Relaxed structures: Pnma BaSi2O5(100) on I-42d SiO2(110)

3 cells of BaSi2O5(100) on 4 of SiO2(110), with [010] along [001]; the film is strained by +0.6% and −4.7% in the plane and +1.6% along its normal. The learned potential PET-MAD placed the film on the substrate, for up to three pairs of terminations. DFT then relaxed up to 6 Å on each side of the interface, with the rest of the substrate held and the rest of the film rigid, and the same atoms of each slab alone.

The interface (18 Ba, 178 O and 80 Si atoms), relaxed in r2SCAN+rVV10:
276
Lattice="-5.2997 5.0174 0 -9.5004 -10.0349 0 0 0 51.84" pbc="T T F"
O -8.774 -7.956 6.665
O -9.049 -2.938 6.665
O -4.024 -2.938 6.665
O -4.299 2.079 6.665
Si -7.595 -7.558 7.521
Si -7.87 -2.54 7.521
Si -2.845 -2.54 7.521
Si -3.119 2.477 7.521
O -12.03 -6.091 7.8
O -7.005 -6.091 7.8
O -7.28 -1.074 7.8
O -2.255 -1.074 7.8
O -12.066 -3.53 8.487
O -7.041 -3.53 8.487
O -7.316 1.488 8.487
O -2.291 1.488 8.487
Si -12.271 -5.047 9.01
Si -7.246 -5.047 9.01
Si -7.521 -0.03 9.01
Si -2.496 -0.03 9.01
O -13.775 -5.293 9.542
O -8.75 -5.293 9.542
O -9.025 -0.275 9.542
O -4 -0.275 9.542
O -11.261 -5.298 10.238
O -6.236 -5.299 10.238
O -6.51 -0.281 10.238
O -1.485 -0.281 10.238
Si -14.788 -5.018 10.764
Si -9.764 -5.018 10.764
Si -10.038 0 10.764
Si -5.013 0 10.764
O -9.312 -8.507 11.252
O -9.587 -3.489 11.252
O -4.562 -3.489 11.252
O -4.837 1.528 11.252
O -9.45 -6.001 12.003
O -9.725 -0.984 12.003
O -4.7 -0.984 12.003
O -4.975 4.034 12.003
Si -9.638 -7.526 12.494
Si -9.912 -2.509 12.494
Si -4.888 -2.509 12.494
Si -5.162 2.509 12.494
O -11.15 -7.797 12.985
O -11.425 -2.779 12.985
O -6.4 -2.779 12.985
O -6.675 2.238 12.985
O -8.638 -7.797 13.73
O -8.913 -2.779 13.73
O -3.888 -2.779 13.73
O -4.162 2.238 13.73
Si -7.125 -7.526 14.221
Si -7.4 -2.509 14.221
Si -2.375 -2.509 14.221
Si -2.65 2.509 14.221
O -11.963 -6.001 14.712
O -6.938 -6.001 14.712
O -7.213 -0.984 14.712
O -2.187 -0.984 14.712
O -12.1 -3.492 15.457
O -7.075 -3.492 15.457
O -7.35 1.525 15.457
O -2.325 1.525 15.457
Si -12.288 -5.017 15.948
Si -7.263 -5.017 15.948
Si -7.537 0 15.948
Si -2.513 0 15.948
O -13.8 -5.288 16.439
O -8.775 -5.288 16.439
O -9.05 -0.271 16.439
O -4.025 -0.271 16.439
O -11.288 -5.288 17.185
O -6.263 -5.288 17.185
O -6.537 -0.271 17.185
O -1.512 -0.271 17.185
Si -9.775 -5.017 17.676
Si -4.75 -5.017 17.676
Si -5.025 0 17.676
Si 0 0 17.676
O -9.313 -8.51 18.167
O -9.588 -3.492 18.167
O -4.563 -3.492 18.167
O -4.837 1.525 18.167
O -9.45 -6.001 18.912
O -9.725 -0.984 18.912
O -4.7 -0.984 18.912
O -4.975 4.034 18.912
Si -9.638 -7.526 19.403
Si -9.912 -2.509 19.403
Si -4.888 -2.509 19.403
Si -5.162 2.509 19.403
O -11.431 -2.89 19.775
O -6.429 -2.715 19.834
O -11.125 -7.779 19.969
O -6.657 2.261 20.002
O -8.606 -7.811 20.627
O -4.158 2.165 20.605
O -8.935 -2.778 20.652
O -3.887 -2.699 20.655
Si -12.368 -2.537 21.028
Si -7.409 -2.495 21.093
Si -2.689 2.446 21.173
Si -7.681 2.477 21.246
O -6.751 -6.01 21.373
O -12.142 -6.05 21.682
O -7.289 -1.013 21.696
O -2.063 -1.099 21.918
O -11.954 -3.469 22.294
O -6.976 -3.51 22.253
O -7.561 1.407 22.443
O -2.395 1.428 22.376
Si -7.186 -5.057 22.604
O -8.738 -5.341 22.886
Si -12.169 -4.97 22.861
Si -7.567 -0.1 22.989
Si -2.376 -0.025 23.082
O -13.569 -4.923 23.682
O -9.579 -7.573 23.848
O -8.928 -0.521 23.793
O -3.738 -0.456 23.828
O -6.242 -5.374 23.862
O -11.059 -5.345 23.967
O -6.381 -0.255 24.102
Si -9.527 -5.97 24.168
O -4.831 1.94 24.172
O -1.242 0.111 24.263
Si -9.397 -9.04 24.419
Si -4.927 0.416 24.492
Si -4.918 -4.793 24.587
O -4.517 -3.345 24.961
O -8.983 -5.529 25.555
Ba -10.307 -3.364 25.911
O -8.871 -9.01 25.98
O -10.332 -0.619 26.058
Ba -4.276 3.307 26.102
O -4.916 0.286 26.191
Ba -7.77 0.528 26.341
O -8.088 -2.086 26.897
O -11.556 -5.244 27.009
O -6.62 2.924 27.026
O -10.563 -7.755 27.441
O -7.007 -4.499 27.408
Si -9.174 -8.561 27.526
Si -5.634 -5.279 27.525
Si -4.727 -0.214 27.718
O -3.85 -1.55 27.768
Si -11.166 -6.355 28.039
Si -7.786 -3.197 27.957
Si -2.323 -1.891 28.211
O -8.08 -7.706 28.317
O -11.086 -1.673 28.295
O -14.596 -4.934 28.357
O -4.608 -4.378 28.394
O -6.185 -0.49 28.366
O -9.208 -3.776 28.518
O -12.582 -6.832 28.667
O -4.093 0.896 28.7
O -7.713 1.715 29.022
O -10.247 -5.986 29.343
O -6.974 -2.739 29.325
Si -12.155 -2.344 29.345
O -1.991 -0.774 29.364
Si -6.781 -1.17 29.73
Si -8.933 0.876 29.676
Si -3.782 2.168 29.665
Si -5.713 4.466 29.724
Si -9.973 -4.427 29.775
O -11.451 -3.727 29.875
O -8.282 -0.587 30.024
O -5.178 2.944 30.024
O -7.226 -6.521 30.639
O -4.164 -3.48 31.008
O -3.011 1.861 31.017
O -9.764 -9.775 31.063
O -5.961 -1.017 31.072
O -9.279 -4.39 31.197
Ba -9.846 -7.36 31.683
Ba -6.679 -4.015 31.683
Ba -3.512 -0.67 31.683
Ba -10.764 -3.026 32.828
Ba -7.598 0.319 32.828
Ba -4.431 3.664 32.828
O -11.352 -5.834 33.435
O -13.538 -3.786 33.449
O -8.185 -2.489 33.435
O -10.371 -0.441 33.449
O -5.019 0.856 33.435
O -7.204 2.904 33.449
O -9.068 -6.542 34.419
O -5.901 -3.197 34.419
O -2.734 0.148 34.419
Si -8.325 -7.946 34.772
Si -10.509 -5.873 34.768
Si -5.159 -4.601 34.772
Si -7.343 -2.529 34.768
Si -1.992 -1.256 34.772
Si -4.176 0.817 34.768
O -10.149 -4.373 35.295
O -12.147 -2.493 35.304
O -6.982 -1.028 35.295
O -8.98 0.852 35.304
O -3.815 2.317 35.295
O -5.813 4.197 35.304
O -9.088 -8.556 36.077
O -11.079 -6.67 36.072
O -5.921 -5.211 36.077
O -7.912 -3.325 36.072
O -2.755 -1.866 36.077
O -4.745 0.02 36.072
Si -12.557 -7.108 36.603
Si -14.746 -5.039 36.607
Si -9.39 -3.763 36.603
Si -11.579 -1.694 36.607
Si -6.224 -0.418 36.603
Si -8.412 1.651 36.607
O -13.304 -5.706 36.956
O -10.137 -2.361 36.956
O -6.97 0.984 36.956
O -7.12 -6.67 37.941
O -9.303 -4.621 37.926
O -3.954 -3.325 37.941
O -6.136 -1.276 37.926
O -0.787 0.02 37.941
O -2.969 2.069 37.926
Ba -9.7 -7.205 38.548
Ba -6.533 -3.86 38.548
Ba -3.367 -0.515 38.548
Ba -10.91 -3.18 39.692
Ba -7.743 0.165 39.692
Ba -4.576 3.51 39.692
O -11.308 -5.761 40.315
O -13.489 -3.711 40.303
O -8.141 -2.416 40.315
O -10.322 -0.366 40.303
O -4.974 0.929 40.315
O -7.155 2.979 40.303
O -10.488 -8.027 41.28
O -7.321 -4.682 41.28
O -4.154 -1.337 41.28
Si -9.044 -8.703 41.625
Si -11.23 -6.619 41.634
Si -5.877 -5.358 41.625
Si -8.064 -3.274 41.634
Si -2.71 -2.013 41.625
Si -4.897 0.071 41.634
O -9.535 -3.698 42.183
O -11.527 -1.835 42.165
O -6.369 -0.353 42.183
O -8.36 1.51 42.165
O -3.202 2.992 42.183
O -5.194 4.855 42.165
O -8.466 -7.906 42.927
O -10.457 -6.001 42.931
O -5.299 -4.561 42.927
O -7.29 -2.656 42.931
O -2.133 -1.216 42.927
O -4.123 0.689 42.931
Si -10.114 -4.49 43.494
Si -12.277 -2.453 43.483
Si -6.947 -1.145 43.494
Si -9.111 0.892 43.483
Si -3.78 2.2 43.494
Si -5.944 4.237 43.483
O -11.57 -3.867 43.8
O -8.403 -0.522 43.8
O -5.236 2.823 43.8
O -7.141 -6.565 44.758
O -9.209 -4.609 44.775
O -3.974 -3.22 44.758
O -6.043 -1.264 44.775
O -0.808 0.125 44.758
O -2.876 2.081 44.775
Ba -9.899 -7.412 45.16
Ba -6.732 -4.067 45.16
Ba -3.565 -0.722 45.16

The strained slab of Pnma BaSi2O5(100) alone (18 Ba, 90 O and 36 Si atoms), relaxed in r2SCAN+rVV10:
144
Lattice="-5.2997 5.0174 0 -9.5004 -10.0349 0 0 0 32" pbc="T T F"
Ba -10.96 -3.222 6.545
Ba -7.793 0.123 6.545
Ba -4.626 3.468 6.545
O -11.333 -5.719 6.901
O -13.439 -3.793 6.947
O -8.166 -2.374 6.901
O -10.273 -0.448 6.947
O -4.999 0.971 6.901
O -7.106 2.897 6.947
O -10.51 -8.046 7.891
O -7.343 -4.7 7.891
O -4.176 -1.356 7.891
Si -9.067 -8.693 8.215
Si -11.172 -6.605 8.192
Si -5.9 -5.348 8.215
Si -8.006 -3.26 8.192
Si -2.733 -2.002 8.215
Si -4.839 0.085 8.192
O -11.579 -1.843 8.745
O -8.412 1.502 8.745
O -5.245 4.847 8.745
O -12.668 -6.983 8.776
O -9.502 -3.638 8.776
O -6.335 -0.293 8.776
O -8.49 -7.94 9.548
O -10.375 -5.984 9.478
O -5.323 -4.595 9.548
O -7.208 -2.639 9.479
O -2.157 -1.25 9.548
O -4.041 0.706 9.478
Si -10.072 -4.49 10.049
Si -6.905 -1.145 10.049
Si -3.738 2.2 10.049
Si -12.314 -2.468 10.062
Si -9.147 0.877 10.062
Si -5.98 4.222 10.062
O -11.54 -3.866 10.39
O -8.373 -0.521 10.39
O -5.207 2.824 10.39
O -7.081 -6.621 11.379
O -9.223 -4.517 11.377
O -3.914 -3.276 11.379
O -6.056 -1.172 11.377
O -0.747 0.069 11.379
O -2.889 2.173 11.377
Ba -9.848 -7.361 11.994
Ba -6.681 -4.016 11.994
Ba -3.515 -0.67 11.994
Ba -10.767 -3.026 13.14
Ba -7.6 0.319 13.14
Ba -4.433 3.664 13.14
O -11.355 -5.834 13.746
O -8.188 -2.489 13.746
O -5.021 0.856 13.746
O -13.54 -3.786 13.76
O -10.373 -0.441 13.76
O -7.206 2.904 13.76
O -9.07 -6.542 14.73
O -5.903 -3.197 14.73
O -2.736 0.148 14.73
Si -8.328 -7.946 15.083
Si -10.512 -5.874 15.08
Si -5.161 -4.601 15.083
Si -7.345 -2.529 15.08
Si -1.994 -1.256 15.083
Si -4.178 0.816 15.08
O -10.151 -4.373 15.607
O -12.149 -2.493 15.615
O -6.984 -1.028 15.607
O -8.982 0.852 15.615
O -3.817 2.317 15.607
O -5.815 4.197 15.615
O -9.091 -8.556 16.389
O -11.081 -6.67 16.384
O -5.924 -5.211 16.389
O -7.914 -3.325 16.384
O -2.757 -1.866 16.389
O -4.748 0.02 16.384
Si -12.559 -7.108 16.915
Si -14.748 -5.039 16.918
Si -9.393 -3.763 16.915
Si -11.582 -1.694 16.918
Si -6.226 -0.418 16.915
Si -8.415 1.651 16.918
O -13.306 -5.706 17.268
O -10.139 -2.361 17.268
O -6.973 0.983 17.268
O -9.305 -4.621 18.237
O -6.138 -1.276 18.237
O -2.972 2.069 18.237
O -7.123 -6.67 18.252
O -3.956 -3.325 18.252
O -0.789 0.02 18.252
Ba -9.703 -7.205 18.86
Ba -6.536 -3.86 18.86
Ba -3.369 -0.515 18.86
Ba -10.912 -3.18 20.003
Ba -7.745 0.165 20.003
Ba -4.578 3.51 20.003
O -11.31 -5.761 20.626
O -13.491 -3.711 20.614
O -8.144 -2.416 20.626
O -10.324 -0.366 20.614
O -4.977 0.929 20.626
O -7.157 2.979 20.614
O -10.49 -8.027 21.591
O -7.323 -4.682 21.591
O -4.157 -1.337 21.591
Si -9.046 -8.703 21.936
Si -11.233 -6.619 21.945
Si -5.88 -5.358 21.936
Si -8.066 -3.274 21.945
Si -2.713 -2.013 21.936
Si -4.899 0.071 21.945
O -9.538 -3.699 22.494
O -11.53 -1.835 22.477
O -6.371 -0.353 22.494
O -8.363 1.51 22.477
O -3.204 2.991 22.494
O -5.196 4.855 22.477
O -8.469 -7.906 23.238
O -10.459 -6.001 23.242
O -5.302 -4.561 23.238
O -7.293 -2.656 23.242
O -2.135 -1.216 23.238
O -4.126 0.689 23.242
Si -10.116 -4.49 23.805
Si -12.28 -2.453 23.794
Si -6.949 -1.146 23.805
Si -9.113 0.892 23.794
Si -3.783 2.199 23.805
Si -5.946 4.237 23.794
O -11.572 -3.867 24.111
O -8.405 -0.522 24.111
O -5.238 2.823 24.111
O -7.144 -6.565 25.069
O -9.212 -4.609 25.086
O -3.977 -3.22 25.069
O -6.045 -1.264 25.086
O -0.81 0.125 25.069
O -2.878 2.081 25.086
Ba -9.901 -7.412 25.472
Ba -6.734 -4.067 25.472
Ba -3.567 -0.722 25.472
